Relaxed structures from a DFT study of Ga on Si's site next to interstitial Li in Si (Fd-3m)

They can include metastable forms, forms that only their symmetry keeps from distorting, and reference structures, such as a clean host or a free molecule. Many lattices were held, and may come from another functional. Learned potentials proposed many of the starting structures, and made any amorphous part.

A supercell with the defect (1 Ga, 1 Li and 215 Si atoms), relaxed in r2SCAN:
217
Lattice="16.3327 0 0 0 0 16.3327 0 -16.3327 0" pbc="T T T"
Si 6.124 -15.653 0.678
Si 11.569 -15.652 0.681
Si 0.672 -15.649 0.672
Si 3.4 -12.926 0.676
Si 8.847 -12.93 0.681
Si 14.29 -12.929 0.681
Si 0.68 -10.208 0.68
Si 6.125 -10.206 0.678
Si 11.57 -10.209 0.681
Si 3.402 -7.487 0.68
Si 8.85 -7.494 0.673
Si 14.291 -7.487 0.68
Si 0.68 -4.764 0.68
Si 6.125 -4.764 0.677
Si 11.573 -4.766 0.676
Si 3.402 -2.041 0.676
Si 8.846 -2.042 0.678
Si 14.293 -2.042 0.678
Si 4.769 -14.279 2.031
Si 10.207 -14.292 2.042
Si 15.65 -14.29 2.041
Si 2.041 -11.568 2.041
Si 7.486 -11.563 2.035
Si 12.929 -11.57 2.043
Si 4.762 -8.848 2.04
Si 10.209 -8.849 2.041
Si 15.652 -8.847 2.041
Si 2.04 -6.127 2.039
Si 7.482 -6.143 2.023
Si 12.931 -6.125 2.041
Si 4.76 -3.406 2.039
Si 10.22 -3.397 2.032
Si 15.651 -3.404 2.04
Si 2.023 -0.685 2.022
Si 7.491 -0.675 2.041
Si 12.936 -0.68 2.035
Si 8.848 -15.651 3.408
Si 14.29 -15.652 3.403
Si 3.358 -15.622 3.358
Si 0.675 -12.926 3.401
Si 6.129 -12.919 3.395
Si 11.568 -12.931 3.404
Si 3.402 -10.208 3.402
Si 8.848 -10.21 3.403
Si 14.29 -10.209 3.402
Si 0.68 -7.487 3.402
Si 6.125 -7.49 3.403
Si 11.573 -7.491 3.401
Si 3.4 -4.766 3.4
Si 8.876 -4.807 3.36
Si 14.291 -4.764 3.402
Si 0.676 -2.042 3.402
Si 6.124 -2.041 3.393
Si 11.58 -2.037 3.395
Si 7.542 -3.45 4.715
Si 4.714 -0.623 4.713
Si 2.032 -14.279 4.768
Si 7.476 -14.284 4.753
Si 12.927 -14.294 4.766
Si 4.763 -11.568 4.762
Si 10.206 -11.572 4.766
Si 15.65 -11.568 4.764
Si 2.041 -8.848 4.762
Si 7.486 -8.849 4.764
Si 12.931 -8.849 4.764
Si 4.761 -6.127 4.76
Si 10.22 -6.135 4.768
Si 15.651 -6.126 4.762
Si 2.04 -3.406 4.76
Si 12.931 -3.403 4.762
Si 10.215 -0.691 4.754
Si 15.65 -0.68 4.764
Si 0.678 -15.653 6.125
Si 11.563 -15.654 6.128
Si 6.11 -15.626 6.11
Si 3.394 -12.919 6.129
Si 8.845 -12.936 6.128
Si 14.29 -12.931 6.125
Si 0.677 -10.206 6.125
Si 6.125 -10.21 6.126
Si 11.569 -10.209 6.125
Si 3.402 -7.49 6.125
Si 8.846 -7.488 6.125
Si 14.293 -7.489 6.125
Si 0.677 -4.764 6.125
Si 6.125 -4.773 6.125
Si 11.581 -4.772 6.129
Si 8.873 -2.057 6.111
Si 3.394 -2.042 6.124
Si 14.289 -2.041 6.126
Li 6.178 -1.981 6.178
Si 4.754 -14.283 7.475
Si 10.231 -14.269 7.497
Si 15.652 -14.29 7.487
Si 2.035 -11.563 7.486
Si 7.487 -11.571 7.486
Si 12.942 -11.558 7.487
Si 4.764 -8.849 7.486
Si 10.209 -8.848 7.487
Si 15.651 -8.848 7.485
Si 2.023 -6.143 7.481
Si 7.491 -6.125 7.491
Si 12.937 -6.131 7.486
Si 4.715 -3.452 7.543
Si 10.216 -3.413 7.475
Si 15.65 -3.402 7.486
Si 2.042 -0.675 7.49
Si 12.929 -0.68 7.486
Ga 7.562 -0.607 7.56
Si 3.408 -15.651 8.848
Si 14.29 -15.652 8.848
Si 0.68 -12.93 8.848
Si 6.127 -12.936 8.846
Si 11.588 -12.912 8.847
Si 3.402 -10.209 8.848
Si 8.847 -10.21 8.848
Si 14.295 -10.204 8.849
Si 6.124 -7.488 8.847
Si 11.569 -7.486 8.848
Si 8.849 -4.759 8.848
Si 14.29 -4.764 8.848
Si 0.679 -2.042 8.846
Si 11.564 -2.04 8.846
Si 8.912 -15.588 8.914
Si 0.672 -7.495 8.851
Si 3.359 -4.808 8.877
Si 6.11 -2.057 8.873
Si 2.043 -14.292 10.207
Si 7.498 -14.267 10.231
Si 12.933 -14.288 10.21
Si 4.767 -11.572 10.205
Si 10.211 -11.566 10.21
Si 15.653 -11.568 10.209
Si 2.042 -8.849 10.209
Si 7.488 -8.847 10.208
Si 12.931 -8.846 10.209
Si 4.769 -6.135 10.219
Si 10.208 -6.124 10.207
Si 15.651 -6.125 10.209
Si 2.032 -3.397 10.219
Si 7.476 -3.412 10.215
Si 12.928 -3.4 10.205
Si 4.755 -0.691 10.214
Si 10.232 -0.668 10.231
Si 15.652 -0.679 10.208
Si 0.681 -15.652 11.57
Si 6.127 -15.654 11.564
Si 11.588 -15.652 11.589
Si 3.404 -12.931 11.568
Si 8.847 -12.911 11.589
Si 14.293 -12.929 11.57
Si 0.681 -10.209 11.57
Si 6.125 -10.209 11.569
Si 11.57 -10.207 11.57
Si 3.4 -7.491 11.574
Si 8.847 -7.486 11.57
Si 14.29 -7.486 11.57
Si 0.676 -4.766 11.573
Si 6.129 -4.771 11.58
Si 11.568 -4.763 11.568
Si 3.396 -2.037 11.58
Si 8.846 -2.039 11.564
Si 14.291 -2.042 11.569
Si 4.767 -14.293 12.926
Si 10.211 -14.288 12.932
Si 15.654 -14.29 12.93
Si 2.043 -11.57 12.929
Si 7.487 -11.557 12.941
Si 12.931 -11.568 12.93
Si 4.764 -8.849 12.931
Si 10.209 -8.846 12.93
Si 15.652 -8.847 12.93
Si 2.042 -6.125 12.931
Si 7.486 -6.131 12.936
Si 12.93 -6.124 12.929
Si 4.764 -3.403 12.93
Si 10.206 -3.4 12.927
Si 15.65 -3.402 12.931
Si 2.036 -0.68 12.935
Si 7.487 -0.68 12.928
Si 12.943 -0.679 12.941
Si 3.402 -15.651 14.29
Si 8.847 -15.652 14.29
Si 14.296 -15.651 14.296
Si 0.681 -12.929 14.29
Si 6.125 -12.93 14.29
Si 11.57 -12.929 14.293
Si 3.402 -10.209 14.291
Si 8.849 -10.203 14.296
Si 14.291 -10.208 14.291
Si 0.68 -7.487 14.291
Si 6.125 -7.489 14.294
Si 11.57 -7.486 14.291
Si 3.402 -4.764 14.291
Si 8.848 -4.764 14.29
Si 14.29 -4.765 14.291
Si 0.678 -2.042 14.293
Si 6.125 -2.041 14.289
Si 11.569 -2.042 14.29
Si 2.042 -14.29 15.65
Si 4.764 -11.567 15.649
Si 7.487 -3.402 15.649
Si 12.932 -3.402 15.65
Si 4.764 -0.68 15.649
Si 7.488 -14.29 15.651
Si 12.931 -14.29 15.653
Si 10.209 -11.568 15.653
Si 15.652 -11.569 15.652
Si 2.042 -8.847 15.651
Si 7.486 -8.848 15.651
Si 12.93 -8.847 15.652
Si 4.763 -6.125 15.651
Si 10.209 -6.125 15.65
Si 15.652 -6.125 15.651
Si 2.041 -3.404 15.651
Si 10.209 -0.679 15.651
Si 15.651 -0.681 15.65
